Relaxed crystal structures

Bi2SeI (R-3m), relaxed in rev-vdW-DF2:
{"group": "R-3m", "cell": {"a": 4.298, "c": 52.77}, "sites": [["Bi", "6c", 0, 0, 0.0521], ["Bi", "6c", 0, 0, 0.1832], ["Se", "6c", 0, 0, 0.3091], ["I", "6c", 0, 0, 0.4264]]}

BaBiI (P4/nmm), relaxed in rev-vdW-DF2:
{"group": "P4/nmm", "origin": 2, "cell": {"a": 4.696, "c": 10.491}, "sites": [["Bi", "2a", 0.75, 0.25, 0], ["Ba", "2c", 0.25, 0.25, 0.2693], ["I", "2c", 0.25, 0.25, 0.62]]}

SrBiI (P4/nmm), relaxed in rev-vdW-DF2:
{"group": "P4/nmm", "origin": 2, "cell": {"a": 4.585, "c": 10.035}, "sites": [["Bi", "2a", 0.75, 0.25, 0], ["Sr", "2c", 0.25, 0.25, 0.2679], ["I", "2c", 0.25, 0.25, 0.6207]]}

CaBiI (P4/nmm), relaxed in rev-vdW-DF2:
{"group": "P4/nmm", "origin": 2, "cell": {"a": 4.498, "c": 9.569}, "sites": [["Bi", "2a", 0.75, 0.25, 0], ["Ca", "2c", 0.25, 0.25, 0.2688], ["I", "2c", 0.25, 0.25, 0.6216]]}

Sr2Bi2ICl (P4/nmm), relaxed in rev-vdW-DF2:
{"group": "P4/nmm", "origin": 2, "cell": {"a": 4.525, "c": 19.222}, "sites": [["Bi", "4f", 0.75, 0.25, 0.2618], ["Sr", "2c", 0.25, 0.25, 0.122], ["Sr", "2c", 0.25, 0.25, 0.598], ["I", "2c", 0.25, 0.25, 0.9365], ["Cl", "2c", 0.25, 0.25, 0.4453]]}

Sr2Bi2IBr (P4/nmm), relaxed in rev-vdW-DF2:
{"group": "P4/nmm", "origin": 2, "cell": {"a": 4.551, "c": 19.505}, "sites": [["Bi", "4f", 0.75, 0.25, 0.2575], ["Sr", "2c", 0.25, 0.25, 0.1197], ["Sr", "2c", 0.25, 0.25, 0.6042], ["I", "2c", 0.25, 0.25, 0.9375], ["Br", "2c", 0.25, 0.25, 0.4427]]}

LiSrBi2I (P4/nmm), relaxed in rev-vdW-DF2:
{"group": "P4/nmm", "origin": 2, "cell": {"a": 4.617, "c": 14.439}, "sites": [["Bi", "4f", 0.75, 0.25, 0.347], ["Sr", "2c", 0.25, 0.25, 0.1598], ["Li", "2c", 0.25, 0.25, 0.5008], ["I", "2c", 0.25, 0.25, 0.9165]]}

Sr3Bi4I2 (I4/mmm), relaxed in rev-vdW-DF2:
{"group": "I4/mmm", "cell": {"a": 4.61, "c": 30.541}, "sites": [["Bi", "8g", 0, 0.5, 0.0864], ["Sr", "2a", 0, 0, 0], ["Sr", "4e", 0, 0, 0.3257], ["I", "4e", 0, 0, 0.2103]]}

NaSr3Bi4I2 (I4/mmm), relaxed in rev-vdW-DF2:
{"group": "I4/mmm", "cell": {"a": 4.795, "c": 29.294}, "sites": [["Bi", "8g", 0, 0.5, 0.0859], ["Sr", "2a", 0, 0, 0], ["Na", "2b", 0, 0, 0.5], ["Sr", "4e", 0, 0, 0.3252], ["I", "4e", 0, 0, 0.2087]]}

LiSr3Bi4I2 (I4/mmm), relaxed in rev-vdW-DF2:
{"group": "I4/mmm", "cell": {"a": 4.758, "c": 29.194}, "sites": [["Li", "2a", 0, 0, 0], ["Sr", "2b", 0, 0, 0.5], ["Sr", "4e", 0, 0, 0.174], ["Bi", "8g", 0, 0.5, 0.0842], ["I", "4e", 0, 0, 0.2915]]}

Sr2Bi2ICl (P4/nmm), relaxed in rev-vdW-DF2:
{"group": "P4/nmm", "origin": 2, "cell": {"a": 4.678, "c": 18.722}, "sites": [["Bi", "4f", 0.75, 0.25, 0.264], ["Sr", "2c", 0.25, 0.25, 0.121], ["Sr", "2c", 0.25, 0.25, 0.5936], ["I", "2c", 0.25, 0.25, 0.9356], ["Cl", "2b", 0.75, 0.25, 0.5]]}

Sr2Bi2ICl (P21/m), relaxed in rev-vdW-DF2:
{"group": "P2_1/m", "cell": {"a": 9.118, "b": 4.475, "c": 9.607, "beta": 89.62}, "sites": [["Bi", "2e", 0.3751, 0.25, 1.0044], ["Bi", "2e", 0.8769, 0.25, -0.0044], ["Sr", "2e", 0.1042, 0.25, 0.2904], ["Sr", "2e", 0.6364, 0.25, 0.2737], ["Cl", "2e", 0.1158, 0.25, 0.617], ["I", "2e", 0.6329, 0.25, 0.6194]]}

BaSr2Bi4I2 (I4/mmm), relaxed in rev-vdW-DF2:
{"group": "I4/mmm", "cell": {"a": 4.625, "c": 31.24}, "sites": [["Bi", "8g", 0, 0.5, 0.0903], ["Ba", "2a", 0, 0, 0], ["Sr", "4e", 0, 0, 0.3237], ["I", "4e", 0, 0, 0.2112]]}

Sr2Bi2IBr (P4mm), relaxed in rev-vdW-DF2:
{"group": "P4mm", "cell": {"a": 4.549, "c": 9.762}, "sites": [["Bi", "2c", 0.5, 0, 0], ["Sr", "1a", 0, 0, 0.2761], ["I", "1b", 0.5, 0.5, 0.3816], ["Br", "1a", 0, 0, 0.6218], ["Sr", "1b", 0.5, 0.5, 0.7242]]}
